Relaxed structures from a DFT study of Al substituting for Rh at the asymmetric 52.2° grain boundary (3 -4 0)/(2 -11 10) (Σ75) in CsCl-type RhAl

They can include metastable forms and reference structures, such as a clean host or a free molecule. Learned potentials proposed many of the starting structures, and made any amorphous part.

A form of the boundary (Al167Rh151), relaxed in r2SCAN:
318
Lattice="8.9356 0 -0.0053 -2.9785 14.8927 0.0066 -1.8848 7.8702 32.5813" pbc="T T T"
Rh 0 0 0
Rh 5.937 0.018 -0.005
Rh 0.001 14.885 0.008
Al -1.481 12.813 0.323
Al 1.499 12.815 0.322
Al 4.477 12.815 0.319
Rh 0.01 10.721 0.605
Rh 2.988 10.715 0.609
Rh 5.97 10.717 0.603
Al -1.486 8.63 0.907
Al 1.495 8.629 0.904
Al 4.468 8.63 0.905
Rh -0.007 6.556 1.189
Rh 2.972 6.558 1.189
Rh 5.949 6.558 1.185
Al 1.475 4.472 1.474
Al 4.451 4.472 1.472
Al 7.433 4.473 1.47
Rh -0.013 2.379 1.755
Rh 2.972 2.37 1.755
Rh 5.945 2.369 1.762
Al -1.487 15.18 2.105
Al 1.496 15.177 2.109
Al 4.472 15.18 2.102
Rh 0.014 13.103 2.401
Rh 2.992 13.119 2.374
Rh 5.975 13.102 2.391
Al -1.473 11.017 2.693
Al 1.49 11.015 2.678
Al 4.497 11.015 2.667
Rh 0.011 8.928 2.991
Rh 2.977 8.909 3.003
Rh 5.954 8.932 2.991
Al 1.474 6.851 3.323
Al 4.451 6.853 3.323
Al 7.42 6.853 3.304
Rh -0.034 4.766 3.528
Rh 2.952 4.768 3.522
Rh 5.936 4.768 3.525
Al 1.478 2.66 3.81
Al 4.451 2.664 3.825
Al 7.41 2.66 3.817
Rh -2.968 15.478 4.159
Rh 0.01 15.459 4.188
Rh 2.989 15.463 4.201
Al -1.444 13.401 4.549
Al 1.501 13.405 4.55
Al 4.51 13.409 4.508
Rh 3.013 11.305 4.66
Rh 5.992 11.321 4.743
Rh 0.022 11.321 4.757
Al -1.452 9.215 5.068
Al 4.426 9.221 5.126
Al 1.537 9.202 5.169
Rh -0.053 7.138 5.376
Rh 5.921 7.132 5.396
Rh 2.949 7.073 5.481
Al 4.477 5.037 5.613
Al 1.418 5.051 5.606
Al 7.349 5.089 5.672
Rh -0.064 2.938 5.809
Rh 2.945 2.98 5.845
Rh 5.912 2.949 5.877
Al -1.419 15.75 6.307
Al 4.459 15.74 6.419
Al 1.499 15.753 6.353
Rh 3.045 13.671 6.591
Rh 6.007 13.708 6.573
Al 1.671 11.526 6.696
Al 4.456 11.524 6.747
Rh 0.111 13.657 6.802
Al -1.457 11.62 6.886
Rh 6.035 9.501 7.034
Rh 0.061 9.567 7.142
Al 1.279 7.457 7.537
Al 4.35 7.804 7.562
Rh -0.072 5.352 7.656
Al 1.341 3.321 7.757
Al 7.387 3.284 7.796
Al 2.985 5.547 7.826
Al 4.364 3.184 7.896
Rh 5.634 5.449 7.877
Al 7.33 7.514 7.879
Rh -2.788 16.019 8.355
Al 2.072 9.632 8.624
Al 2.073 14.3 8.833
Al 5.799 10.909 8.921
Rh 3.155 11.852 8.886
Al 4.895 13.74 8.934
Al 0.553 11.917 8.955
Al -0.437 15.099 9.028
Rh -1.641 12.951 9.114
Al 3.995 16.238 9.693
Rh 1.498 16.661 9.837
Rh -0.428 3.487 9.929
Al 2.018 2.562 10.024
Al 6.019 4.061 10.011
Rh 3.552 4.649 10.004
Al 1.067 5.537 9.973
Al 5.051 6.814 10.137
Rh 2.604 7.615 10.07
Rh 7.512 6.243 10.162
Al 0.012 8.386 10.277
Rh 6.427 9.007 10.47
Al 3.952 9.771 10.648
Rh 1.466 10.463 10.863
Al -1.07 11.13 10.903
Rh 5.403 11.876 11.068
Al 2.955 12.564 11.224
Rh 0.488 13.24 11.189
Al -1.994 13.957 11.348
Rh 4.504 14.571 11.553
Al 2.045 15.195 11.672
Al -2.928 16.618 11.734
Rh -0.46 15.9 11.82
Rh 3.538 17.319 11.929
Al 4.037 3.086 11.983
Rh 1.562 3.858 12.071
Al -0.939 4.564 12.106
Rh 5.494 5.21 12.218
Al 3.029 5.943 12.181
Rh 0.569 6.647 12.303
Al 6.987 7.33 12.372
Rh 4.486 8.001 12.501
Al 2.031 8.692 12.575
Rh -0.47 9.41 12.729
Al 5.976 10.085 12.811
Rh 3.501 10.793 13.024
Al 0.984 11.519 13.098
Rh -1.486 12.188 13.238
Al 4.981 12.884 13.381
Rh 2.48 13.551 13.511
Al 0.027 14.229 13.586
Rh -2.444 14.959 13.71
Al 4.023 15.645 13.791
Rh 1.556 16.342 13.926
Al -0.945 17.049 13.97
Rh -3.421 17.749 14.049
Al 6.007 3.546 14.134
Rh 3.52 4.242 14.215
Al 1.034 4.956 14.272
Rh 7.488 5.645 14.356
Al 5.001 6.336 14.438
Rh 2.52 7.025 14.516
Al 0.04 7.723 14.6
Rh 6.493 8.413 14.713
Al 4.016 9.097 14.827
Rh 1.524 9.798 14.945
Al -0.961 10.492 15.051
Rh 5.5 11.184 15.198
Al 3.013 11.878 15.329
Rh 0.521 12.57 15.443
Al -1.955 13.273 15.551
Rh 4.504 13.964 15.671
Al 2.024 14.657 15.787
Rh -0.452 15.354 15.875
Al -2.935 16.048 15.959
Rh 3.53 16.741 16.065
Al 1.037 17.444 16.141
Rh -1.452 18.136 16.215
Al 7.984 3.94 16.284
Rh 5.505 4.638 16.369
Al 3.016 5.33 16.443
Rh 0.523 6.032 16.52
Al 6.988 6.725 16.625
Rh 4.505 7.42 16.709
Al 2.03 8.117 16.797
Rh -0.451 8.809 16.913
Al 6.008 9.5 17.033
Rh 3.532 10.203 17.141
Al 1.04 10.896 17.255
Rh -1.446 11.59 17.386
Al 5.014 12.282 17.533
Rh 2.529 12.975 17.64
Al 0.037 13.677 17.757
Rh -2.44 14.36 17.871
Al 4.013 15.051 17.985
Rh 1.533 15.749 18.068
Al -0.948 16.437 18.146
Rh -3.435 17.128 18.229
Al 3.019 17.818 18.313
Rh 0.533 18.531 18.37
Rh 7.474 5.024 18.535
Al -1.954 19.227 18.45
Al 4.998 5.724 18.614
Rh 2.497 6.432 18.658
Al 0.03 7.128 18.793
Rh 6.497 7.815 18.874
Al 4.026 8.545 18.998
Rh 1.573 9.222 19.073
Al -0.928 9.89 19.203
Rh 5.539 10.586 19.346
Al 3.069 11.254 19.486
Rh 0.552 11.98 19.56
Al -1.923 12.688 19.773
Rh 4.523 13.364 19.855
Al 2.022 14.081 20.009
Rh -0.433 14.772 20.083
Al -2.934 15.444 20.212
Rh 3.484 16.126 20.281
Al 1.024 16.831 20.403
Rh -1.441 17.563 20.366
Al 4.992 18.21 20.478
Rh 2.491 18.916 20.513
Al 0.016 19.687 20.601
Rh 0.515 5.455 20.655
Rh 4.513 6.873 20.765
Al 6.981 6.155 20.85
Al 2.009 7.578 20.912
Rh -0.451 8.203 21.031
Al 6.048 8.817 21.237
Rh 3.565 9.534 21.396
Al 1.098 10.209 21.361
Rh -1.35 10.898 21.516
Al 5.123 11.644 21.681
Rh 2.587 12.311 21.721
Al 0.101 13.003 21.936
Rh -2.374 13.766 22.114
Al 4.041 14.388 22.307
Al -0.998 15.959 22.447
Rh -3.459 16.531 22.422
Rh 1.449 15.158 22.514
Al 2.986 17.236 22.611
Rh 0.501 18.125 22.58
Al -1.966 18.713 22.574
Al 2.035 20.211 22.56
Rh 2.556 6.113 22.747
Rh 4.481 19.286 22.655
Al 0.058 6.535 22.891
Rh 5.694 9.822 23.47
Al 4.49 7.674 23.556
Al 3.5 10.856 23.629
Al -0.842 9.033 23.65
Rh 0.898 10.921 23.698
Al -1.746 11.865 23.663
Al 1.98 8.473 23.751
Al 1.981 13.141 23.961
Rh 6.841 6.754 24.229
Al -3.277 15.259 24.705
Rh -1.581 17.324 24.708
Al -0.311 19.589 24.688
Al 1.068 17.226 24.758
Al -3.334 19.49 24.788
Al 2.712 19.452 24.827
Rh 4.125 17.421 24.928
Al -0.297 14.969 25.022
Al 2.774 15.316 25.048
Rh 3.992 13.206 25.442
Rh -1.982 13.273 25.551
Al 5.511 11.153 25.699
Rh 3.942 9.116 25.782
Al -0.403 11.25 25.837
Al 2.382 11.248 25.888
Rh -1.954 9.065 26.011
Rh 1.008 9.103 25.993
Al -0.406 7.033 26.165
Al 2.554 7.021 26.232
Al 5.472 7.024 26.278
Rh -1.859 19.825 26.707
Rh 1.108 19.793 26.739
Rh 4.117 19.836 26.775
Al -3.296 17.685 26.913
Al -0.424 17.736 26.971
Al 2.635 17.722 26.978
Rh 1.104 15.701 27.104
Rh -1.868 15.642 27.188
Rh 4.106 15.636 27.209
Al 2.516 13.572 27.415
Al -0.373 13.552 27.459
Al 5.505 13.558 27.516
Rh -1.939 11.452 27.841
Rh 4.031 11.452 27.827
Rh 1.04 11.468 27.924
Al 2.552 9.368 28.034
Al 5.497 9.372 28.035
Al -0.456 9.365 28.076
Rh 1.064 7.31 28.384
Rh 4.043 7.314 28.396
Rh 7.021 7.296 28.425
Al -3.357 20.114 28.767
Al -0.398 20.11 28.759
Al 2.576 20.113 28.774
Rh -1.883 18.006 29.059
Rh 1.101 18.006 29.062
Rh 4.087 18.008 29.056
Al -3.367 15.921 29.28
Al -0.398 15.921 29.261
Al 2.579 15.923 29.261
Rh -1.901 13.841 29.593
Rh 4.042 13.846 29.593
Rh 1.076 13.864 29.581
Al -0.444 11.758 29.917
Al 2.563 11.759 29.906
Al 5.526 11.757 29.891
Rh -1.922 9.671 30.193
Rh 1.061 9.655 30.21
Rh 4.039 9.67 30.183
Al -0.419 7.593 30.482
Al 2.557 7.596 30.475
Al 5.54 7.594 30.479
Rh -1.892 20.404 30.822
Rh 1.082 20.403 30.829
Rh 4.066 20.394 30.83
Al -3.38 18.301 31.115
Al -0.398 18.301 31.112
Al 2.578 18.302 31.11
Rh -1.896 16.216 31.399
Rh 1.082 16.216 31.395
Rh 4.06 16.217 31.395
Al -0.415 14.143 31.679
Al 2.558 14.145 31.68
Al 5.539 14.143 31.678
Rh -1.916 12.056 31.981
Rh 1.065 12.059 31.975
Rh 4.043 12.053 31.979
Al -0.424 9.958 32.265
Al 2.554 9.958 32.263
Al 5.534 9.961 32.261

A form of the boundary (Al165Rh149), relaxed in r2SCAN:
314
Lattice="8.9356 0 0.0026 -2.9785 14.8927 0.0046 -4.9229 7.9442 32.3734" pbc="T T T"
Rh 0 0 0
Rh 2.978 0.001 0
Al -1.48 12.82 0.31
Al 1.501 12.816 0.311
Al 4.478 12.818 0.309
Rh 0.015 10.723 0.59
Rh 2.988 10.719 0.593
Rh 5.967 10.728 0.585
Al -1.487 8.633 0.898
Al 1.493 8.632 0.904
Al 4.471 8.632 0.896
Rh -0.007 6.555 1.185
Rh 2.969 6.553 1.189
Rh 5.948 6.554 1.183
Al 1.475 4.468 1.494
Al 4.452 4.468 1.491
Al 7.428 4.467 1.484
Rh -0.01 2.366 1.782
Rh 2.964 2.375 1.767
Rh 5.95 2.365 1.767
Al -1.489 15.184 2.117
Al 1.496 15.179 2.109
Al 4.477 15.178 2.116
Rh 0.021 13.103 2.388
Rh 2.995 13.1 2.39
Rh 5.972 13.122 2.37
Al -1.457 11.014 2.648
Al 1.507 11.013 2.679
Al 4.468 11.014 2.658
Rh 0 8.931 2.98
Rh 2.983 8.925 2.984
Rh 5.953 8.926 2.96
Al -1.501 6.849 3.295
Al 1.467 6.846 3.309
Al 4.437 6.844 3.296
Rh -0.035 4.765 3.539
Rh 5.93 4.765 3.527
Rh 2.95 4.759 3.555
Al 4.447 2.66 3.821
Al 7.427 2.663 3.841
Al 1.464 2.662 3.861
Rh -2.97 15.47 4.225
Rh 0.015 15.479 4.171
Rh 2.993 15.452 4.19
Al -1.445 13.412 4.504
Al 1.542 13.395 4.537
Al 4.488 13.409 4.54
Rh 5.995 11.306 4.638
Rh 0.038 11.307 4.733
Rh 3.002 11.302 4.739
Al -1.542 9.213 5.111
Al 1.515 9.199 5.086
Al 4.504 9.203 5.148
Rh 5.916 7.138 5.347
Rh -0.047 7.123 5.372
Rh 2.938 7.132 5.381
Al 1.384 5.074 5.64
Al -1.57 5.091 5.702
Al 4.454 5.083 5.672
Rh 5.903 2.957 5.833
Rh 2.951 2.933 5.873
Rh -0.066 2.953 5.895
Al 1.552 15.763 6.327
Al -1.46 15.734 6.43
Al 4.482 15.775 6.46
Rh -2.898 13.665 6.594
Rh 0.069 13.699 6.565
Al -1.488 11.526 6.708
Al 4.655 11.511 6.662
Rh 3.085 13.637 6.736
Al 1.538 11.565 6.862
Rh 0.022 9.45 7.038
Rh 3.058 9.506 7.142
Al 4.432 7.248 7.536
Al -1.683 7.48 7.485
Rh 2.808 5.362 7.65
Al 1.414 3.266 7.786
Al 7.228 3.399 7.843
Rh -0.166 5.423 7.828
Al 1.402 7.528 7.826
Al 4.421 3.51 7.85
Al 5.088 9.563 8.539
Rh 0.316 15.998 8.485
Rh -2.776 11.794 8.834
Al -0.13 10.928 8.873
Al 3.539 11.879 8.894
Al -1.048 13.71 8.884
Al 5.117 14.246 8.862
Al 2.652 15.057 8.914
Rh 1.361 12.965 9.061
Al -1.93 16.246 9.636
Rh 4.533 16.694 9.672
Rh 2.551 3.506 9.888
Al 0.036 4.096 9.949
Rh 6.459 4.628 9.898
Al 4.052 5.577 9.888
Rh 1.547 6.254 10.105
Al -0.931 6.813 10.059
Rh 5.563 7.628 10.065
Al 2.075 17.329 10.06
Al 2.992 8.404 10.162
Rh 0.477 9.022 10.399
Al -1.99 9.777 10.569
Rh 4.456 10.439 10.782
Al 1.915 11.145 10.836
Rh -0.548 11.906 11.001
Al -2.998 12.574 11.145
Rh 3.489 13.253 11.088
Al 1.032 14.021 11.265
Rh -1.447 14.601 11.436
Al -3.991 15.257 11.563
Al 0.01 16.676 11.696
Rh -2.46 17.352 11.832
Al 6.979 3.111 11.858
Rh 4.511 3.887 11.975
Al 2.018 4.604 12.036
Rh -0.483 5.251 12.137
Al 5.99 5.96 12.091
Rh 3.525 6.691 12.236
Al 1.018 7.362 12.302
Rh -1.474 8.03 12.435
Al 5.005 8.712 12.505
Rh 2.496 9.448 12.651
Al 0.015 10.119 12.736
Rh -2.458 10.822 12.943
Al 3.958 11.552 12.998
Rh 1.494 12.245 13.136
Al -0.99 12.922 13.288
Rh -3.498 13.602 13.389
Al 2.97 14.356 13.367
Rh 0.521 15.005 13.578
Al -1.96 15.678 13.684
Al 2.036 17.048 13.75
Rh -4.431 16.387 13.806
Al 0.027 3.586 14.046
Rh -0.46 17.784 13.951
Rh 6.479 4.27 14.107
Al 3.999 4.99 14.173
Rh 1.512 5.681 14.273
Al -0.974 6.366 14.367
Rh 5.492 7.056 14.44
Al 3.007 7.758 14.515
Rh 0.523 8.448 14.638
Al -1.95 9.127 14.754
Rh 4.496 9.834 14.848
Al 2.01 10.538 14.951
Rh -0.468 11.221 15.102
Al -2.962 11.911 15.23
Rh 3.486 12.623 15.319
Al 1.011 13.317 15.432
Rh -1.484 13.995 15.562
Al -3.956 14.7 15.665
Rh 2.506 15.398 15.727
Al 0.029 16.084 15.837
Rh -2.439 16.781 15.957
Al -4.938 17.489 16.029
Rh 1.515 18.169 16.089
Al 2.011 3.978 16.186
Rh -0.471 4.68 16.287
Al 5.982 5.36 16.348
Rh 3.483 6.068 16.42
Al 1.015 6.765 16.54
Rh -1.462 7.451 16.649
Al 5 8.148 16.711
Rh 2.527 8.853 16.814
Al 0.033 9.532 16.944
Rh -2.442 10.226 17.057
Al 4.006 10.937 17.147
Rh 1.512 11.628 17.274
Al -0.966 12.311 17.425
Rh -3.452 13.015 17.529
Al 2.994 13.722 17.623
Rh 0.52 14.401 17.738
Al -1.963 15.091 17.862
Rh -4.448 15.793 17.937
Al 2.018 16.483 18.01
Rh -0.468 17.168 18.104
Al -2.955 17.859 18.204
Rh -5.435 18.579 18.269
Al 1.017 19.263 18.33
Rh 1.504 5.065 18.425
Al -0.992 5.801 18.627
Rh 5.475 6.461 18.571
Al 3.004 7.17 18.693
Rh 0.523 7.844 18.798
Al -1.926 8.493 19.01
Rh 4.542 9.246 18.988
Al 2.033 9.927 19.089
Rh -0.45 10.604 19.24
Al -2.914 11.297 19.378
Rh 3.502 12.026 19.434
Al 1.029 12.73 19.64
Rh -1.452 13.401 19.726
Al -3.962 14.137 19.872
Rh 2.518 14.819 19.942
Al 0.026 15.487 20.074
Rh -2.481 16.158 20.141
Rh 1.526 17.598 20.24
Al -4.946 16.889 20.285
Al -0.974 18.245 20.341
Rh -3.467 18.962 20.402
Rh 3.503 5.497 20.544
Al -5.935 19.738 20.519
Al 1.034 6.173 20.681
Al 5.035 7.591 20.813
Rh 2.49 8.248 20.94
Al 0.012 8.828 21.111
Al 4.042 10.275 21.232
Rh -2.445 9.596 21.289
Rh 1.592 10.943 21.375
Al -0.871 11.704 21.54
Rh -3.412 12.409 21.594
Al 3.034 13.072 21.808
Rh 0.567 13.826 21.977
Al -1.948 14.445 22.214
Al -1.031 5.52 22.317
Rh -4.519 15.221 22.311
Al 1.975 16.036 22.317
Rh -0.503 16.595 22.272
Al 1.008 18.753 22.428
Al -3.008 17.271 22.488
Rh -5.415 18.221 22.479
Rh -1.508 19.342 22.489
Rh -3.489 6.155 22.705
Al 2.974 6.603 22.74
Rh -0.317 9.884 23.316
Al -1.608 7.792 23.463
Al -4.073 8.603 23.514
Al 2.092 9.139 23.492
Al -2.495 10.97 23.482
Rh 3.819 11.055 23.543
Al 1.174 11.92 23.504
Al -4.044 13.286 23.837
Rh 0.728 6.851 23.891
Rh 1.21 17.426 24.548
Al -3.377 19.339 24.526
Al -6.185 19.449 24.534
Al -0.358 15.321 24.551
Al -0.37 19.583 24.591
Rh -1.764 17.487 24.726
Al -3.389 15.6 24.84
Al 2.727 15.369 24.892
Rh -2.014 13.343 25.234
Rh 1.022 13.399 25.338
Al -0.494 11.284 25.515
Rh -2.041 9.212 25.641
Al -3.611 11.338 25.714
Al 2.532 11.323 25.668
Rh 0.975 9.15 25.811
Rh 3.941 9.183 25.782
Al -3.438 7.074 25.917
Al 2.504 7.114 25.947
Al -0.508 7.086 26.049
Rh -4.86 19.892 26.543
Rh -1.907 19.916 26.503
Rh 1.11 19.895 26.481
Al -3.41 17.766 26.704
Al -0.34 17.775 26.736
Al 2.614 17.758 26.675
Rh -4.872 15.711 27.03
Rh -1.894 15.717 26.995
Rh 1.091 15.726 27.005
Al -3.46 13.646 27.228
Al -0.471 13.65 27.291
Al 2.586 13.636 27.265
Rh -1.959 11.547 27.637
Rh 1.006 11.542 27.644
Rh -4.951 11.542 27.739
Al -3.444 9.44 27.836
Al -0.499 9.454 27.84
Al 2.489 9.437 27.873
Rh -1.949 7.397 28.187
Rh 1.029 7.37 28.205
Rh 4.014 7.379 28.152
Al -6.383 20.186 28.536
Al -0.42 20.186 28.516
Al -3.403 20.189 28.556
Rh -4.886 18.084 28.849
Rh -1.907 18.09 28.821
Rh 1.079 18.084 28.837
Al -3.394 16.004 29.081
Al -0.423 16.003 29.067
Al 2.545 15.999 29.082
Rh -4.909 13.923 29.416
Rh -1.939 13.924 29.392
Rh 1.044 13.917 29.396
Al -3.425 11.834 29.719
Al -0.463 11.836 29.697
Al 2.501 11.834 29.728
Rh -4.929 9.727 30.007
Rh -1.952 9.749 29.986
Rh 1.023 9.746 29.989
Al -3.433 7.671 30.26
Al -0.452 7.67 30.267
Al 2.533 7.665 30.26
Rh -4.906 20.484 30.61
Rh -1.92 20.474 30.61
Rh 1.054 20.482 30.594
Al -6.384 18.382 30.892
Al -3.408 18.38 30.886
Al -0.431 18.381 30.882
Rh -4.904 16.295 31.194
Rh -1.925 16.296 31.187
Rh 1.051 16.294 31.191
Al -3.427 14.217 31.481
Al -0.449 14.217 31.473
Al 2.531 14.215 31.478
Rh -4.923 12.121 31.792
Rh -1.944 12.129 31.783
Rh 1.029 12.126 31.786
Al -3.434 10.031 32.068
Al -0.457 10.033 32.066
Al 2.524 10.029 32.066
Rh 1.044 7.955 32.372
